Relaxed surfaces of CsOs12Si10Sb2 (P4/mmm)

Miller indices refer to the conventional cell with roughly a = 4.2 Å, c = 23.1 Å. A slab's termination, or an adsorbate's site, needn't be the most stable one. Unless it was free, the lattice is the bulk crystal's, which may come from another functional.

A (001) slab (2 Cs, 24 Os, 4 Sb and 20 Si atoms), relaxed in r2SCAN:
50
Lattice="5.861 0 0 0 5.861 0 0 0 39.5085" pbc="T T F"
Cs 2.931 0 8.565
Sb 0 0 10.713
Sb 2.931 2.931 10.713
Os 1.468 1.463 12.494
Os 4.393 1.463 12.494
Os 1.468 4.398 12.494
Os 4.393 4.398 12.494
Si 2.931 0 13.717
Si 0 2.931 13.705
Si 0 0 13.856
Si 2.931 2.931 13.856
Os 1.465 1.466 15.381
Os 4.396 1.466 15.381
Os 1.465 4.395 15.381
Os 4.396 4.395 15.381
Si 0 0 16.799
Si 2.931 0 16.783
Si 0 2.931 16.783
Si 2.931 2.931 16.799
Os 1.465 1.465 18.295
Os 4.396 1.465 18.295
Os 1.465 4.396 18.295
Os 4.396 4.396 18.295
Si 0 0 19.754
Si 2.931 0 19.755
Si 0 2.931 19.754
Si 2.931 2.931 19.754
Os 1.465 1.465 21.214
Os 4.396 1.465 21.214
Os 1.465 4.396 21.214
Os 4.396 4.396 21.214
Si 0 0 22.71
Si 2.931 0 22.725
Si 0 2.931 22.726
Si 2.931 2.931 22.71
Os 1.466 1.465 24.128
Os 4.395 1.465 24.128
Os 1.466 4.396 24.128
Os 4.395 4.396 24.128
Si 0 0 25.652
Si 2.931 2.931 25.652
Si 2.931 0 25.803
Si 0 2.931 25.791
Os 1.463 1.468 27.015
Os 4.398 1.468 27.015
Os 1.463 4.393 27.015
Os 4.398 4.393 27.015
Sb 0 0 28.795
Sb 2.931 2.931 28.795
Cs 0 2.931 30.944

A (101) slab (3 Cs, 36 Os, 6 Sb and 30 Si atoms), relaxed in r2SCAN with the first 30 atoms held:
75
Lattice="4.1444 0 0 0 23.4969 0 0 0 29.4545" pbc="T T F"
Si 2.072 15.72 12.484
Si 0 4.342 12.551
Os 2.072 5.687 12.792
Os 0 17.363 12.779
Si 2.072 18.744 13.026
Sb 0 7.439 13.106
Os 0 20.233 13.293
Si 2.072 21.669 13.55
Os 0 23.106 13.808
Sb 0 12.403 13.995
Si 2.072 1.098 14.075
Os 0 2.479 14.322
Os 2.072 14.155 14.309
Si 2.072 4.122 14.617
Si 0 15.5 14.55
Os 0 5.322 14.831
Os 2.072 16.998 14.818
Si 0 18.394 15.069
Os 2.072 19.867 15.333
Cs 2.072 9.555 15.59
Si 0 21.304 15.59
Os 2.072 22.741 15.848
Si 0 0.716 16.112
Os 0 13.789 16.349
Os 2.072 2.113 16.362
Si 0 3.611 16.63
Si 2.072 14.989 16.564
Os 2.072 4.956 16.871
Os 0 16.632 16.858
Si 2.072 18.013 17.106
Os 0 15.504 8.329
Si 2.072 16.733 8.389
Os 0 18.22 8.81
Si 2.072 19.633 8.924
Os 0 21.032 9.311
Si 2.072 22.457 9.384
Os 0 0.331 9.819
Sb 0 13.243 9.807
Si 2.072 1.777 9.95
Os 2.072 14.981 10.183
Os 0 3.149 10.33
Si 2.072 4.716 10.49
Si 0 16.36 10.512
Os 0 5.912 10.849
Os 2.072 17.797 10.782
Si 0 19.221 10.999
Cs 2.072 10.32 11.219
Os 2.072 20.632 11.304
Si 0 22.071 11.508
Os 2.072 23.492 11.822
Si 0 1.436 12.027
Os 0 14.529 12.239
Os 2.072 2.851 12.334
Sb 0 6.656 17.27
Os 0 19.493 17.327
Si 2.072 20.9 17.643
Os 0 22.341 17.841
Si 2.072 0.286 18.14
Os 0 1.694 18.333
Sb 0 11.859 18.33
Os 2.072 13.576 18.415
Si 2.072 3.271 18.609
Si 0 14.878 18.803
Os 2.072 16.273 18.827
Os 0 4.482 18.954
Si 0 17.645 19.203
Os 2.072 19.105 19.31
Si 0 20.522 19.713
Os 2.072 21.979 19.826
Cs 2.072 8.376 20.021
Si 0 23.396 20.226
Os 2.072 1.292 20.339
Si 0 2.59 20.835
Os 2.072 3.931 20.873
Sb 0 5.5 21.532

A (100) slab (3 Cs, 36 Os, 6 Sb and 30 Si atoms), relaxed in r2SCAN with the first 25 atoms held:
75
Lattice="4.1444 0 0 0 23.1285 0 0 0 26.741" pbc="T T F"
Si 0 0 12.334
Os 2.072 1.46 12.334
Si 0 2.956 12.334
Os 2.072 4.375 12.334
Si 0 5.896 12.334
Os 2.072 7.263 12.334
Sb 0 9.042 12.334
Sb 0 14.086 12.334
Os 2.072 15.866 12.334
Si 0 17.232 12.334
Os 2.072 18.754 12.334
Si 0 20.173 12.334
Os 2.072 21.669 12.334
Si 2.072 0 14.407
Os 0 1.46 14.407
Si 2.072 2.972 14.407
Os 0 4.375 14.407
Si 2.072 6.045 14.407
Os 0 7.263 14.407
Cs 2.072 11.564 14.407
Os 0 15.866 14.407
Si 2.072 17.084 14.407
Os 0 18.754 14.407
Si 2.072 20.156 14.407
Os 0 21.669 14.407
Sb 0 8.67 7.89
Sb 0 14.458 7.89
Si 0 5.682 8.044
Si 0 17.446 8.044
Si 0 0 8.139
Si 0 2.917 8.138
Si 0 20.212 8.138
Os 2.072 7.016 8.242
Os 2.072 16.112 8.242
Os 2.072 1.457 8.283
Os 2.072 4.314 8.282
Os 2.072 18.815 8.282
Os 2.072 21.671 8.283
Cs 2.072 11.564 9.676
Si 2.072 0 10.241
Os 0 7.197 10.231
Os 0 15.931 10.231
Os 0 1.446 10.302
Si 2.072 2.918 10.263
Os 0 4.338 10.324
Si 2.072 5.929 10.328
Si 2.072 17.199 10.328
Os 0 18.791 10.324
Si 2.072 20.21 10.263
Os 0 21.682 10.302
Os 2.072 1.453 16.434
Os 2.072 4.344 16.434
Os 2.072 18.785 16.434
Os 2.072 21.676 16.434
Si 0 0 16.489
Si 0 2.894 16.484
Si 0 5.789 16.454
Os 2.072 7.222 16.52
Sb 0 9.003 16.539
Sb 0 14.125 16.539
Os 2.072 15.906 16.52
Si 0 17.339 16.454
Si 0 20.235 16.484
Os 0 7.061 18.428
Os 0 16.068 18.428
Os 0 1.418 18.468
Os 0 4.27 18.461
Os 0 18.858 18.461
Os 0 21.711 18.468
Si 2.072 0 18.649
Si 2.072 2.864 18.6
Si 2.072 5.828 18.594
Si 2.072 17.301 18.594
Si 2.072 20.265 18.6
Cs 2.072 11.564 18.681

A (201) slab (5 Cs, 60 Os, 10 Sb and 50 Si atoms), relaxed in r2SCAN with the first 46 atoms held:
125
Lattice="4.1444 0 0 0 46.4423 0 0 0 26.4746" pbc="T T F"
Os 0 0.899 11.416
Os 2.072 24.12 11.416
Si 0 25.61 11.55
Si 2.072 2.406 11.551
Os 0 3.803 11.676
Os 2.072 27.024 11.676
Si 2.072 5.466 11.825
Si 0 28.539 11.812
Os 0 6.679 11.934
Os 2.072 29.9 11.934
Sb 0 31.673 12.093
Cs 2.072 10.963 12.318
Sb 0 36.696 12.543
Os 0 15.248 12.702
Os 2.072 38.469 12.702
Si 2.072 16.461 12.81
Si 0 39.83 12.824
Os 0 18.124 12.959
Os 2.072 41.345 12.959
Si 2.072 19.521 13.085
Si 0 42.759 13.086
Os 0 21.028 13.22
Os 2.072 44.249 13.22
Si 2.072 22.481 13.35
Si 0 45.703 13.35
Os 2.072 0.714 13.48
Os 0 23.935 13.48
Si 0 2.204 13.614
Si 2.072 25.442 13.615
Os 2.072 3.618 13.74
Os 0 26.839 13.74
Si 0 5.133 13.876
Si 2.072 28.502 13.889
Os 2.072 6.494 13.998
Os 0 29.715 13.998
Sb 0 8.267 14.157
Cs 2.072 34 14.382
Sb 0 13.29 14.607
Os 2.072 15.063 14.766
Os 0 38.284 14.766
Si 0 16.424 14.888
Si 2.072 39.497 14.874
Os 2.072 17.939 15.023
Os 0 41.16 15.023
Si 0 19.353 15.15
Si 2.072 42.557 15.148
Cs 2.072 11.446 8.14
Sb 0 37.487 8.148
Os 2.072 39.121 8.621
Si 0 40.452 8.567
Os 0 15.816 8.718
Si 2.072 17.068 8.668
Os 0 18.617 8.937
Si 2.072 20.032 8.91
Os 2.072 41.798 8.929
Si 0 43.199 8.914
Si 2.072 22.889 9.115
Os 0 21.464 9.173
Os 2.072 44.647 9.176
Si 0 46.111 9.161
Os 2.072 1.129 9.43
Si 0 2.593 9.427
Os 0 24.304 9.416
Si 2.072 25.753 9.428
Si 0 5.39 9.58
Os 2.072 3.998 9.682
Os 0 27.166 9.684
Si 2.072 28.737 9.717
Os 2.072 6.706 9.839
Sb 0 8.446 9.826
Cs 2.072 34.717 9.874
Os 0 29.95 9.971
Sb 0 13.713 10.44
Os 2.072 15.469 10.596
Os 0 38.725 10.612
Si 0 16.907 10.791
Si 2.072 39.971 10.813
Os 2.072 18.316 10.959
Si 0 19.801 11.017
Os 0 41.572 10.964
Si 2.072 43.002 11.023
Os 2.072 21.21 11.195
Os 0 44.458 11.189
Si 0 22.696 11.26
Si 2.072 45.921 11.253
Os 2.072 20.818 15.229
Os 0 44.052 15.24
Si 0 22.263 15.426
Si 2.072 45.486 15.436
Os 0 0.498 15.504
Os 2.072 23.726 15.498
Si 2.072 1.963 15.676
Os 0 3.383 15.736
Si 0 25.152 15.683
Os 2.072 26.606 15.753
Si 2.072 4.993 15.887
Si 0 28.051 15.904
Os 0 6.233 16.087
Os 2.072 29.464 16.096
Sb 0 31.222 16.29
Os 0 15.015 16.729
Cs 2.072 10.238 16.831
Os 2.072 38.278 16.845
Sb 0 36.591 16.925
Si 2.072 16.233 16.979
Os 0 17.804 17.013
Os 2.072 40.993 17.024
Si 0 39.607 17.114
Si 2.072 19.22 17.262
Os 0 20.666 17.261
Si 0 42.393 17.273
Os 2.072 43.851 17.254
Os 2.072 0.32 17.516
Os 0 23.494 17.521
Si 0 45.297 17.525
Si 2.072 22.071 17.573
Si 0 1.766 17.783
Os 2.072 3.171 17.77
Si 2.072 24.925 17.777
Os 0 26.349 17.763
Si 2.072 27.879 18.034
Os 0 29.112 17.992
Si 0 4.515 18.135
Os 2.072 5.844 18.08
Sb 0 7.477 18.549

A (102) slab (3 Cs, 36 Os, 6 Sb and 30 Si atoms), relaxed in r2SCAN with the first 44 atoms held:
75
Lattice="4.1444 0 0 0 24.5689 0 0 0 31.6344" pbc="T T F"
Os 2.072 1.322 12.717
Os 2.072 13.537 12.692
Os 0 19.699 12.699
Si 0 2.754 13.23
Cs 2.072 8.789 13.191
Si 0 14.824 13.153
Si 2.072 21.073 13.191
Os 2.072 4.041 13.691
Os 2.072 16.256 13.666
Os 0 22.447 13.684
Si 0 17.592 14.145
Si 2.072 23.872 14.194
Sb 0 5.716 14.291
Os 0 12.838 14.642
Os 2.072 19 14.65
Os 0 0.623 14.667
Si 2.072 13.985 15.053
Si 0 20.374 15.142
Si 2.072 2.195 15.231
Os 0 3.342 15.642
Os 0 15.557 15.617
Os 2.072 21.748 15.634
Sb 0 10.464 15.993
Si 2.072 16.877 16.09
Si 0 23.157 16.139
Os 2.072 12.139 16.593
Os 0 18.301 16.6
Os 2.072 24.493 16.618
Si 0 1.356 17.131
Cs 2.072 7.391 17.093
Si 0 13.426 17.054
Si 2.072 19.675 17.093
Os 2.072 2.643 17.592
Os 2.072 14.858 17.567
Os 0 21.049 17.585
Si 0 16.194 18.046
Si 2.072 22.473 18.096
Sb 0 4.318 18.193
Os 0 11.44 18.544
Os 2.072 17.602 18.551
Os 0 23.794 18.569
Si 2.072 12.587 18.955
Si 0 18.976 19.043
Si 2.072 0.797 19.132
Sb 0 13.948 7.906
Os 2.072 15.296 8.907
Cs 2.072 11.175 8.99
Si 0 16.581 9.185
Os 2.072 17.78 9.878
Si 0 19.126 10.209
Os 0 14.344 10.687
Os 2.072 20.444 10.845
Si 0 21.862 11.19
Si 2.072 15.467 11.255
Os 0 16.974 11.782
Os 2.072 23.172 11.829
Sb 0 11.921 12.019
Si 0 0.032 12.156
Si 2.072 18.347 12.21
Os 0 14.158 19.426
Os 2.072 20.347 19.486
Os 0 1.926 19.561
Si 2.072 15.491 20.032
Si 0 21.676 20.021
Os 0 16.903 20.413
Os 2.072 23.05 20.467
Si 0 24.412 20.962
Si 2.072 18.206 21.072
Os 0 19.6 21.38
Os 2.072 1.138 21.534
Si 2.072 20.914 22.001
Sb 0 2.814 22.137
Os 0 22.294 22.343
Si 2.072 23.681 23.009
Os 0 0.332 23.253

A (201) slab (5 Cs, 60 Os, 10 Sb and 50 Si atoms), relaxed in r2SCAN with the first 52 atoms held:
125
Lattice="4.1444 0 0 0 46.4423 0 0 0 28.1547" pbc="T T F"
Cs 2.072 10.963 11.934
Sb 0 36.696 12.159
Os 0 15.248 12.318
Os 2.072 38.469 12.318
Si 2.072 16.461 12.427
Si 0 39.83 12.44
Os 0 18.124 12.576
Os 2.072 41.345 12.576
Si 2.072 19.521 12.701
Si 0 42.759 12.702
Os 0 21.028 12.836
Os 2.072 44.249 12.836
Si 2.072 22.481 12.966
Si 0 45.703 12.966
Os 2.072 0.714 13.096
Os 0 23.935 13.096
Si 0 2.204 13.23
Si 2.072 25.442 13.231
Os 2.072 3.618 13.356
Os 0 26.839 13.356
Si 0 5.133 13.492
Si 2.072 28.502 13.505
Os 2.072 6.494 13.614
Os 0 29.715 13.614
Sb 0 8.267 13.773
Cs 2.072 34 13.998
Sb 0 13.29 14.223
Os 2.072 15.063 14.382
Os 0 38.284 14.382
Si 0 16.424 14.504
Si 2.072 39.497 14.491
Os 2.072 17.939 14.639
Os 0 41.16 14.639
Si 0 19.353 14.766
Si 2.072 42.557 14.765
Os 2.072 20.843 14.9
Os 0 44.064 14.9
Si 0 22.297 15.03
Si 2.072 45.518 15.03
Os 0 0.529 15.16
Os 2.072 23.75 15.16
Si 2.072 2.036 15.295
Si 0 25.241 15.294
Os 0 3.433 15.42
Os 2.072 26.654 15.42
Si 2.072 5.096 15.569
Si 0 28.169 15.556
Os 0 6.309 15.678
Os 2.072 29.531 15.678
Sb 0 31.303 15.837
Cs 2.072 10.594 16.062
Sb 0 36.326 16.287
Os 0 15.835 8.329
Si 2.072 17.069 8.273
Si 2.072 20.011 8.538
Os 0 18.593 8.551
Si 2.072 22.865 8.739
Os 0 21.437 8.794
Os 0 24.259 9.049
Si 2.072 25.711 9.044
Os 0 27.098 9.309
Si 2.072 28.659 9.315
Os 0 29.875 9.592
Cs 2.072 34.379 9.742
Sb 0 13.723 10.029
Os 2.072 15.495 10.216
Si 0 16.9 10.417
Os 0 38.788 10.375
Si 2.072 40.029 10.359
Os 2.072 18.351 10.556
Si 0 19.792 10.64
Os 0 41.603 10.596
Si 2.072 43.036 10.585
Os 2.072 21.223 10.817
Os 0 44.476 10.849
Si 2.072 45.91 10.795
Si 0 22.672 10.893
Os 0 0.876 11.105
Si 2.072 2.334 11.097
Os 2.072 24.114 11.077
Si 0 25.552 11.156
Os 2.072 26.993 11.335
Os 0 3.738 11.363
Si 2.072 5.318 11.406
Si 0 28.433 11.445
Os 2.072 29.866 11.504
Sb 0 31.641 11.646
Os 0 6.536 11.651
Os 2.072 38.143 16.424
Os 0 14.937 16.479
Si 2.072 16.212 16.501
Os 0 17.795 16.644
Os 2.072 40.91 16.605
Si 0 39.493 16.686
Si 2.072 19.2 16.834
Os 0 20.672 16.926
Si 0 42.338 16.899
Os 2.072 43.82 16.871
Os 2.072 0.323 17.135
Si 2.072 22.104 17.114
Si 0 45.288 17.147
Os 0 23.554 17.183
Si 0 1.781 17.429
Os 2.072 3.198 17.416
Si 2.072 25.015 17.353
Os 0 26.437 17.419
Si 2.072 28.026 17.561
Si 0 4.562 17.745
Os 2.072 5.917 17.731
Os 0 29.279 17.772
Sb 0 7.579 18.092
Cs 2.072 33.229 18.449
Os 2.072 14.916 18.465
Sb 0 13.227 18.638
Os 2.072 17.619 18.675
Si 0 16.23 18.788
Si 0 19.004 18.946
Os 2.072 20.472 18.935
Si 0 21.914 19.208
Os 2.072 23.378 19.194
Si 0 24.819 19.468
Os 2.072 26.22 19.452
Os 2.072 28.902 19.745
Si 0 27.562 19.815
Sb 0 30.525 20.241

A (112) slab (4 Cs, 48 Os, 8 Sb and 40 Si atoms), relaxed in r2SCAN with the first 53 atoms held:
100
Lattice="5.861 0 0 0 23.8596 0 0 0 30.6762" pbc="T T F"
Cs 2.931 9.77 12.479
Si 0 21.7 12.479
Si 2.931 21.7 12.479
Os 1.465 5.241 12.843
Os 4.396 5.241 12.843
Os 1.465 17.099 12.825
Os 4.396 17.099 12.825
Sb 0 12.215 13.099
Si 0 0.722 13.209
Si 2.931 0.706 13.205
Os 1.465 19.925 13.541
Os 4.396 19.925 13.541
Si 2.931 15.121 13.835
Si 2.931 3.556 13.928
Si 0 15.264 13.871
Si 0 3.7 13.964
Os 1.465 22.755 14.258
Os 4.396 22.755 14.258
Si 0 18.115 14.594
Si 2.931 18.099 14.59
Sb 2.931 6.606 14.7
Os 1.465 1.721 14.974
Os 4.396 1.721 14.974
Os 1.465 13.58 14.956
Os 4.396 13.58 14.956
Cs 0 9.05 15.32
Si 0 20.98 15.32
Si 2.931 20.98 15.32
Os 1.465 4.521 15.684
Os 4.396 4.521 15.684
Os 1.465 16.379 15.666
Os 4.396 16.379 15.666
Sb 2.931 11.495 15.939
Si 0 23.845 16.046
Si 2.931 0.002 16.05
Os 1.465 19.205 16.382
Os 4.396 19.205 16.382
Si 0 14.401 16.676
Si 2.931 14.545 16.712
Si 0 2.836 16.768
Si 2.931 2.98 16.805
Os 1.465 22.035 17.099
Os 4.396 22.035 17.099
Si 0 17.379 17.43
Si 2.931 17.395 17.435
Sb 0 5.886 17.541
Os 1.465 1.001 17.815
Os 4.396 1.001 17.815
Os 1.465 12.86 17.797
Os 4.396 12.86 17.797
Cs 2.931 8.33 18.161
Si 0 20.26 18.161
Si 2.931 20.26 18.161
Cs 0 12.01 8.08
Si 0 16.475 8.526
Si 2.931 19.488 9.173
Os 1.682 15.015 9.417
Os 4.179 15.015 9.417
Si 2.931 22.319 9.819
Os 1.434 17.805 10.027
Os 4.427 17.805 10.027
Sb 2.931 12.731 10.386
Si 0 1.302 10.496
Si 2.931 1.459 10.578
Os 1.453 20.658 10.783
Os 4.408 20.658 10.783
Si 0 15.878 11.04
Si 2.931 16.201 11.045
Si 0 4.268 11.252
Os 1.478 23.495 11.45
Os 4.383 23.495 11.45
Sb 0 7.047 11.637
Si 0 18.831 11.656
Si 2.931 18.918 11.736
Os 1.467 14.291 12.086
Os 4.394 14.291 12.086
Os 1.436 2.495 12.174
Os 4.425 2.495 12.174
Os 1.468 15.639 18.398
Os 4.393 15.639 18.398
Os 1.461 3.775 18.545
Os 4.4 3.775 18.545
Sb 0 11.032 18.838
Si 0 23.02 18.972
Si 2.931 23.136 18.975
Os 1.475 18.475 19.127
Os 4.386 18.475 19.127
Si 2.931 13.891 19.336
Si 0 2.067 19.574
Si 2.931 2.07 19.637
Os 1.499 21.321 19.825
Os 4.363 21.321 19.825
Si 0 16.722 19.983
Sb 2.931 5.088 20.549
Os 1.457 0.322 20.55
Os 4.404 0.322 20.55
Si 0 19.641 20.722
Os 1.312 3.065 21.267
Os 4.549 3.065 21.267
Si 2.931 1.519 22.166

A (110) slab (4 Cs, 48 Os, 8 Sb and 40 Si atoms), relaxed in r2SCAN with the first 37 atoms held:
100
Lattice="5.861 0 0 0 23.1285 0 0 0 28.1021" pbc="T T F"
Os 1.465 1.46 12.586
Os 4.396 1.46 12.586
Os 1.465 4.375 12.586
Os 4.396 4.375 12.586
Os 1.465 7.263 12.586
Os 4.396 7.263 12.586
Os 1.465 15.866 12.586
Os 4.396 15.866 12.586
Os 1.465 18.754 12.586
Os 4.396 18.754 12.586
Os 1.465 21.669 12.586
Os 4.396 21.669 12.586
Si 0 0 14.051
Si 2.931 0 14.051
Si 0 2.956 14.051
Si 2.931 2.972 14.051
Si 0 5.896 14.051
Si 2.931 6.045 14.051
Sb 0 9.042 14.051
Cs 2.931 11.564 14.051
Sb 0 14.086 14.051
Si 2.931 17.084 14.051
Si 0 17.232 14.051
Si 0 20.173 14.051
Si 2.931 20.156 14.051
Os 1.465 1.46 15.516
Os 4.396 1.46 15.516
Os 1.465 4.375 15.516
Os 4.396 4.375 15.516
Os 1.465 7.263 15.516
Os 4.396 7.263 15.516
Os 1.465 15.866 15.516
Os 4.396 15.866 15.516
Os 1.465 18.754 15.516
Os 4.396 18.754 15.516
Os 1.465 21.669 15.516
Os 4.396 21.669 15.516
Cs 2.931 11.598 7.718
Sb 0 8.891 8.269
Sb 0 14.31 8.338
Si 2.931 2.993 8.413
Si 2.931 5.981 8.422
Si 0 17.203 8.461
Si 2.931 23.052 8.474
Os 1.68 15.831 9.648
Os 4.181 15.831 9.648
Os 1.464 1.495 9.71
Os 4.397 1.495 9.71
Os 1.449 4.418 9.734
Os 4.412 4.418 9.734
Os 1.457 7.321 9.683
Os 4.404 7.321 9.683
Os 1.451 18.658 9.786
Os 4.41 18.658 9.786
Os 1.436 21.648 9.755
Os 4.425 21.648 9.755
Si 0 20.104 11.046
Si 2.931 20.228 11.005
Si 0 23.108 11.032
Si 2.931 0.006 11.062
Si 2.931 2.94 11.068
Si 0 2.96 11.07
Si 2.931 5.831 11.127
Si 0 6.055 11.058
Sb 2.931 9.07 11.061
Cs 0 11.576 11.107
Si 0 17.08 11.081
Si 2.931 17.343 11.173
Sb 2.931 13.988 11.304
Sb 2.931 9.206 16.798
Si 0 17.243 16.893
Si 0 0.061 16.993
Si 0 2.95 17.022
Si 2.931 5.75 16.953
Si 0 5.945 16.97
Si 2.931 17.209 16.981
Si 2.931 20.15 17.015
Si 0 20.218 17.025
Si 2.931 23.112 17.039
Si 2.931 2.975 17.064
Sb 2.931 14.091 17.116
Cs 0 11.428 18.124
Os 1.686 7.253 18.282
Os 4.175 7.253 18.282
Os 1.283 15.88 18.327
Os 4.578 15.88 18.327
Os 1.479 1.481 18.378
Os 4.382 1.481 18.378
Os 1.434 4.411 18.395
Os 4.427 4.411 18.395
Os 1.492 18.718 18.44
Os 4.369 18.718 18.44
Os 1.449 21.672 18.445
Os 4.412 21.672 18.445
Si 0 6.139 19.52
Si 2.931 17.02 19.606
Si 0 0.091 19.699
Si 0 2.908 19.696
Si 0 20.101 19.732
Si 2.931 20.258 19.744

A (111) slab (4 Cs, 48 Os, 8 Sb and 40 Si atoms), relaxed in r2SCAN with the first 44 atoms held:
100
Lattice="5.861 0 0 2.9305 23.3134 0 0 0 29.5287" pbc="T T F"
Os 4.396 14.819 12.398
Os 7.326 14.819 12.398
Si 2.931 4.744 12.598
Si 5.861 4.892 12.617
Os 4.396 17.684 12.761
Os 7.326 17.684 12.761
Sb 2.931 7.866 12.994
Os 4.396 20.576 13.127
Os 7.326 20.576 13.127
Cs 5.861 10.367 13.311
Os 1.465 0.159 13.494
Os 4.396 0.159 13.494
Sb 2.931 12.869 13.628
Os 1.465 3.051 13.861
Os 4.396 3.051 13.861
Si 5.861 15.843 14.005
Si 2.931 15.99 14.023
Os 1.465 5.916 14.224
Os 4.396 5.916 14.224
Si 2.931 18.908 14.393
Si 5.861 18.891 14.391
Si 2.931 21.84 14.764
Si 5.861 21.84 14.764
Si 2.931 1.475 15.138
Si 5.861 1.459 15.136
Os 4.396 14.45 15.305
Os 7.326 14.45 15.305
Si 5.861 4.376 15.506
Si 2.931 4.523 15.524
Os 4.396 17.315 15.668
Os 7.326 17.315 15.668
Sb 5.861 7.497 15.901
Os 4.396 20.208 16.035
Os 7.326 20.208 16.035
Cs 2.931 9.999 16.218
Os 4.396 23.104 16.401
Os 7.326 23.104 16.401
Sb 5.861 12.501 16.535
Os 1.465 2.683 16.768
Os 4.396 2.683 16.768
Si 2.931 15.475 16.912
Si 5.861 15.622 16.93
Os 1.465 5.548 17.131
Os 4.396 5.548 17.131
Si 2.931 16.808 8.392
Si 5.861 16.617 8.515
Si 5.861 22.442 9.199
Si 2.931 2.344 9.47
Si 5.861 2.227 9.571
Cs 2.931 10.662 9.619
Os 4.327 15.144 9.565
Os 7.395 15.144 9.565
Os 4.392 18.032 9.933
Os 7.33 18.032 9.933
Sb 5.861 7.76 9.965
Os 4.377 20.93 10.324
Os 7.345 20.93 10.324
Os 1.485 0.589 10.578
Os 4.376 0.589 10.578
Sb 5.861 13.194 10.666
Os 1.453 3.508 11.045
Os 4.408 3.508 11.045
Si 2.931 16.33 11.145
Si 5.861 16.396 11.092
Os 1.648 6.242 11.242
Os 4.213 6.242 11.242
Si 5.861 19.363 11.416
Si 2.931 19.275 11.458
Si 2.931 22.246 11.737
Si 5.861 22.186 11.835
Si 2.931 1.826 12.16
Si 5.861 1.865 12.226
Si 5.861 18.508 17.316
Si 2.931 18.541 17.351
Si 2.931 21.503 17.696
Si 5.861 21.438 17.786
Si 5.861 1.022 18.115
Si 2.931 1.076 18.065
Os 4.555 14.129 18.27
Os 7.167 14.129 18.27
Si 2.931 3.978 18.438
Si 5.861 4.035 18.382
Os 4.383 16.857 18.484
Os 7.339 16.857 18.484
Sb 2.931 7.165 18.86
Os 4.375 19.78 18.952
Os 7.347 19.78 18.952
Os 4.414 22.755 19.207
Os 7.308 22.755 19.207
Sb 2.931 12.572 19.53
Os 1.467 2.337 19.595
Os 4.394 2.337 19.595
Cs 5.861 9.685 19.887
Os 1.391 5.222 19.969
Os 4.47 5.222 19.969
Si 2.931 18.041 20.025
Si 5.861 18.136 19.959
Si 2.931 21.242 20.331
Si 2.931 3.755 21.025
Si 5.861 3.55 21.126

A (112) slab (4 Cs, 48 Os, 8 Sb and 40 Si atoms), relaxed in r2SCAN:
100
Lattice="5.861 0 0 0 23.8596 0 0 0 27.799" pbc="T T F"
Si 0 16.459 8.401
Si 0 4.952 8.65
Cs 0 10.652 8.822
Si 0 19.709 8.766
Os 1.463 0.548 8.921
Os 4.398 0.548 8.921
Sb 2.931 7.835 8.936
Si 2.931 19.58 8.974
Os 1.676 15.073 9.329
Os 4.185 15.073 9.329
Os 1.495 3.272 9.652
Os 4.366 3.272 9.652
Si 0 22.653 9.665
Si 2.931 22.662 9.662
Os 1.429 17.923 9.827
Os 4.432 17.923 9.827
Os 1.424 6.133 10.105
Os 4.437 6.133 10.105
Sb 2.931 12.768 10.261
Si 0 1.565 10.516
Os 1.464 20.818 10.539
Os 4.397 20.818 10.539
Si 2.931 1.499 10.571
Si 0 15.92 10.941
Si 2.931 16.246 10.925
Si 2.931 4.608 11.107
Si 0 4.286 11.27
Si 0 18.916 11.553
Si 2.931 18.94 11.606
Os 1.466 23.502 11.616
Os 4.395 23.502 11.616
Sb 0 7.371 11.978
Os 1.479 14.325 11.977
Os 4.382 14.325 11.977
Os 1.451 2.423 12.4
Os 4.41 2.423 12.4
Cs 2.931 9.694 12.43
Si 0 21.742 12.493
Si 2.931 21.736 12.47
Os 1.452 17.175 12.637
Os 4.409 17.175 12.637
Os 1.495 5.262 12.946
Os 4.366 5.262 12.946
Sb 0 12.252 12.852
Si 0 0.711 13.358
Si 2.931 0.683 13.35
Os 1.464 19.965 13.39
Os 4.397 19.965 13.39
Si 2.931 15.096 13.74
Si 0 15.254 13.735
Si 2.931 3.566 14.064
Si 0 3.724 14.059
Si 0 18.137 14.449
Si 2.931 18.11 14.441
Os 1.466 22.715 14.409
Os 4.395 22.715 14.409
Sb 2.931 6.569 14.947
Os 1.436 13.559 14.853
Os 4.425 13.559 14.853
Os 1.478 1.646 15.162
Os 4.383 1.646 15.162
Si 0 20.944 15.329
Si 2.931 20.938 15.306
Cs 0 9.127 15.369
Os 1.48 16.397 15.399
Os 4.381 16.397 15.399
Os 1.451 4.496 15.822
Os 4.41 4.496 15.822
Sb 2.931 11.45 15.821
Os 1.464 19.178 16.183
Os 4.397 19.178 16.183
Si 0 23.74 16.193
Si 2.931 23.764 16.246
Si 2.931 14.534 16.529
Si 0 14.213 16.692
Si 0 2.574 16.874
Si 2.931 2.901 16.858
Si 0 17.322 17.228
Si 2.931 17.255 17.283
Os 1.467 21.862 17.26
Os 4.395 21.862 17.26
Sb 0 6.053 17.538
Os 1.506 12.687 17.694
Os 4.355 12.687 17.694
Os 1.502 0.897 17.972
Os 4.36 0.897 17.972
Os 1.436 15.548 18.147
Os 4.425 15.548 18.147
Si 0 20.018 18.137
Si 2.931 20.027 18.133
Os 1.254 3.747 18.47
Os 4.607 3.747 18.47
Si 0 23.1 18.825
Sb 0 10.986 18.863
Os 1.468 18.272 18.878
Os 4.393 18.272 18.878
Cs 2.931 8.168 18.977
Si 2.931 22.971 19.033
Si 2.931 13.868 19.149
Si 2.931 2.362 19.398
